Relaxed structures: I-42d CuAlSe2(110) on F-43m AlAs(110)

1 cell of CuAlSe2(110) on 2 of AlAs(110), with [1-11] along [1-1-2]; the film is strained by +2.9% and +1.7% in the plane and −1.8% along its normal. The learned potential PET-MAD placed the film on the substrate, for up to three pairs of terminations. DFT then relaxed up to 6 Å on each side of the interface, with the rest of the substrate held and the rest of the film rigid, and the same atoms of each slab alone.

The interface (30 Al, 18 As, 12 Cu and 24 Se atoms), relaxed in r2SCAN+rVV10:
84
Lattice="4.0073 5.6672 0 -4.0073 5.6672 0 0 0 53.76" pbc="T T F"
As -2.008 4.08 6.99
As 2 4.08 6.99
Al -0.003 5.238 7.67
Al -0.003 10.905 7.67
Al -2.003 2.849 9.112
Al 2.004 2.849 9.112
As -0.001 1.425 9.225
As -0.001 7.093 9.225
As -2.003 4.222 11.189
As 2.005 4.222 11.189
Al 0.001 5.652 11.229
Al 0.001 11.32 11.229
As 0 1.417 13.211
Al -2.004 2.834 13.211
Al 2.004 2.834 13.211
As 0 7.084 13.211
Al 0 0 15.215
As -2.004 4.25 15.215
As 2.004 4.25 15.215
Al 0 5.667 15.215
As 0 1.417 17.219
Al -2.004 2.834 17.219
Al 2.004 2.834 17.219
As 0 7.084 17.219
As -2.005 4.253 19.219
As 2.004 4.251 19.21
Al 0.004 5.668 19.223
Al 4.003 5.668 19.219
As 0.012 1.422 21.218
Al 1.999 2.867 21.235
As -0.013 7.092 21.23
Al 2.007 8.486 21.206
Al 0.061 5.577 23.15
As -2.018 4.246 23.222
Al 3.94 5.627 23.18
As 2.015 4.177 23.269
Al -1.924 2.749 25.139
Cu 1.939 2.756 25.13
Se -0.003 1.311 25.207
Se 0.005 7.025 25.205
Se -1.995 4.138 27.116
Se 2 4.135 27.138
Al 0.006 5.498 27.133
Cu -0.003 11.181 27.12
Se -0.007 6.976 29.037
Se 0.02 1.306 29.06
Cu 2.015 8.346 29.055
Al -2.003 8.363 29.062
Se -2.012 4.141 30.991
Se 2.026 4.145 30.986
Cu 0.005 5.519 30.993
Al 0.007 11.202 30.989
Se -0.008 1.307 32.924
Se 0.022 6.98 32.93
Cu -2 8.351 32.923
Al 2.013 8.369 32.926
Se -1.982 4.145 34.857
Se 1.995 4.141 34.863
Al 0.007 5.535 34.86
Cu 0.005 11.187 34.865
Se 0.022 1.312 36.801
Se -0.008 6.974 36.795
Al -1.994 8.369 36.798
Cu 2.008 8.351 36.795
Se -2.012 4.141 38.735
Se 2.026 4.145 38.729
Cu 0.005 5.519 38.737
Al 0.007 11.202 38.732
Se -0.008 1.307 40.667
Se 0.022 6.98 40.673
Cu -2 8.351 40.666
Al 2.013 8.369 40.669
Se 2.001 4.142 42.58
Se -1.972 4.196 42.572
Al 0.042 5.562 42.616
Cu -0.009 11.213 42.73
Se 0.014 7.053 44.5
Al -2.038 8.355 44.532
Se -0.089 1.437 44.572
Cu -2.144 3.067 44.709
Al 0.161 10.72 45.746
Cu -0.057 5.113 45.855
Se 2.079 4.114 46.422
Se -1.988 4.184 46.789

The strained slab of I-42d CuAlSe2(110) alone (12 Al, 12 Cu and 24 Se atoms), relaxed in r2SCAN+rVV10:
48
Lattice="4.0073 5.6672 0 -4.0073 5.6672 0 0 0 35.84" pbc="T T F"
Se 0.007 1.35 6.961
Se 0.068 6.951 7.329
Cu -2.064 7.951 7.89
Al 2.16 7.888 8.009
Cu -0.155 0.245 9.046
Se 2.014 4.223 9.248
Se -2.1 4.277 9.172
Al -0.04 5.524 9.219
Cu 1.993 8.382 11.012
Al -1.965 8.404 11.133
Se 0.028 1.371 11.181
Se -0.005 6.984 11.166
Se -2.011 4.145 13.081
Se 2.026 4.149 13.075
Cu 0.005 5.523 13.083
Al 0.008 11.206 13.078
Se -0.007 1.311 15.013
Se 0.023 6.983 15.019
Cu -1.999 8.355 15.013
Al 2.014 8.373 15.016
Se -1.981 4.149 16.947
Al 0.008 5.539 16.95
Se 1.996 4.145 16.953
Cu 0.006 11.191 16.954
Se 0.023 1.316 18.891
Se -0.007 6.978 18.885
Al -1.994 8.373 18.887
Cu 2.009 8.355 18.884
Se -2.011 4.145 20.824
Se 2.026 4.149 20.819
Cu 0.005 5.523 20.826
Al 0.008 11.206 20.821
Se -0.007 1.311 22.757
Se 0.023 6.983 22.763
Cu -1.999 8.355 22.756
Al 2.014 8.373 22.759
Se 2.002 4.146 24.67
Se -1.972 4.2 24.662
Al 0.042 5.566 24.706
Cu -0.008 11.217 24.819
Se 0.015 7.057 26.59
Al -2.037 8.359 26.621
Se -0.088 1.441 26.662
Cu -2.144 3.071 26.799
Al 0.162 10.724 27.835
Cu -0.056 5.117 27.945
Se 2.08 4.117 28.512
Se -1.987 4.187 28.879
